Relaxed structures: Rb2MgZnF6

In Rb2MgZnF6, one Zn atom in 4 was replaced by B, Al or Ga. All runs used one cell of 40 atoms, in which the atoms and the lattice relaxed.

B substituting for Zn in Rb2MgZnF6 (P4/mmm), 1 in 4, relaxed in r2SCAN (VASP):
{"group": "Fmm2", "cell": {"a": 11.69, "b": 16.392, "c": 11.797}, "sites": [["B", "4a", 0, 0, 0.4367], ["F", "8c", 0, 0.0732, 0.494], ["F", "8c", 0, 0.121, 0.9976], ["F", "8d", 0.1006, 0, 0.3646], ["F", "8d", 0.1207, 0, 0.1334], ["F", "8d", 0.1385, 0, 0.8793], ["F", "8d", 0.1432, 0, 0.6361], ["F", "16e", 0.1275, 0.2488, 0.8731], ["F", "16e", 0.1294, 0.2464, 0.6295], ["F", "16e", 0.2413, 0.1242, 0.2582], ["Mg", "8b", 0.25, 0.25, 0.2536], ["Mg", "8d", 0.2464, 0, 0.25], ["Rb", "8c", 0, 0.1164, 0.7425], ["Rb", "8c", 0, 0.1355, 0.2397], ["Rb", "16e", 0.2481, 0.1242, 0.5062], ["Zn", "4a", 0, 0, 0.0029], ["Zn", "8c", 0, 0.2437, 0.9966]]}

B substituting for Zn in Rb2MgZnF6 (P4/mmm), 1 in 4, relaxed in PBEsol (GPAW):
{"group": "Fmm2", "cell": {"a": 11.704, "b": 16.428, "c": 11.818}, "sites": [["B", "4a", 0, 0, 0.436], ["F", "8c", 0, 0.0731, 0.4934], ["F", "8c", 0, 0.1209, 0.9973], ["F", "8d", 0.1003, 0, 0.364], ["F", "8d", 0.1206, 0, 0.1327], ["F", "8d", 0.1386, 0, 0.8799], ["F", "8d", 0.1421, 0, 0.6359], ["F", "16e", 0.1266, 0.25, 0.8746], ["F", "16e", 0.1281, 0.2456, 0.6287], ["F", "16e", 0.2412, 0.1245, 0.2583], ["Mg", "8b", 0.25, 0.25, 0.254], ["Mg", "8d", 0.2468, 0, 0.2497], ["Rb", "8c", 0, 0.1158, 0.7428], ["Rb", "8c", 0, 0.1355, 0.2388], ["Rb", "16e", 0.2487, 0.124, 0.5064], ["Zn", "4a", 0, 0, 0.0026], ["Zn", "8c", 0, 0.2433, 0.9974]]}

Al substituting for Zn in Rb2MgZnF6 (P4/mmm), 1 in 4, relaxed in r2SCAN (VASP):
{"group": "I4/mmm", "cell": {"a": 8.21, "c": 16.427}, "sites": [["Al", "2a", 0, 0, 0], ["F", "4e", 0, 0, 0.1097], ["F", "4e", 0, 0, 0.376], ["F", "8g", 0, 0.5, 0.1226], ["F", "8i", 0, 0.2272, 0], ["F", "8j", 0, 0.2634, 0.5], ["F", "16n", 0, 0.2569, 0.2477], ["Mg", "4c", 0, 0.5, 0], ["Mg", "4d", 0, 0.5, 0.25], ["Rb", "16m", 0.2471, 0.2471, 0.3733], ["Zn", "2b", 0, 0, 0.5], ["Zn", "4e", 0, 0, 0.2504]]}

Al substituting for Zn in Rb2MgZnF6 (P4/mmm), 1 in 4, relaxed in PBEsol (GPAW):
{"group": "I4/mmm", "cell": {"a": 8.212, "c": 16.457}, "sites": [["Al", "2a", 0, 0, 0], ["F", "4e", 0, 0, 0.1106], ["F", "4e", 0, 0, 0.3761], ["F", "8g", 0, 0.5, 0.123], ["F", "8i", 0, 0.2286, 0], ["F", "8j", 0, 0.2617, 0.5], ["F", "16n", 0, 0.255, 0.2474], ["Mg", "4c", 0, 0.5, 0], ["Mg", "4d", 0, 0.5, 0.25], ["Rb", "16m", 0.2467, 0.2467, 0.3732], ["Zn", "2b", 0, 0, 0.5], ["Zn", "4e", 0, 0, 0.2503]]}

Ga substituting for Zn in Rb2MgZnF6 (P4/mmm), 1 in 4, spin-polarized, relaxed in r2SCAN (VASP):
{"group": "I4/mmm", "cell": {"a": 8.213, "c": 16.399}, "sites": [["F", "4e", 0, 0, 0.1294], ["F", "4e", 0, 0, 0.3754], ["F", "8g", 0, 0.5, 0.1252], ["F", "8i", 0, 0.2601, 0], ["F", "8j", 0, 0.2526, 0.5], ["F", "16n", 0, 0.2542, 0.2508], ["Ga", "2a", 0, 0, 0], ["Mg", "4c", 0, 0.5, 0], ["Mg", "4d", 0, 0.5, 0.25], ["Rb", "16m", 0.2492, 0.2492, 0.3742], ["Zn", "2b", 0, 0, 0.5], ["Zn", "4e", 0, 0, 0.2522]]}

Ga substituting for Zn in Rb2MgZnF6 (P4/mmm), 1 in 4, spin-polarized, relaxed in PBEsol (GPAW):
{"group": "I4/mmm", "cell": {"a": 8.219, "c": 16.412}, "sites": [["F", "4e", 0, 0, 0.1287], ["F", "4e", 0, 0, 0.3752], ["F", "8g", 0, 0.5, 0.1252], ["F", "8i", 0, 0.2584, 0], ["F", "8j", 0, 0.2515, 0.5], ["F", "16n", 0, 0.253, 0.2507], ["Ga", "2a", 0, 0, 0], ["Mg", "4c", 0, 0.5, 0], ["Mg", "4d", 0, 0.5, 0.25], ["Rb", "16m", 0.2489, 0.2489, 0.3741], ["Zn", "2b", 0, 0, 0.5], ["Zn", "4e", 0, 0, 0.2517]]}
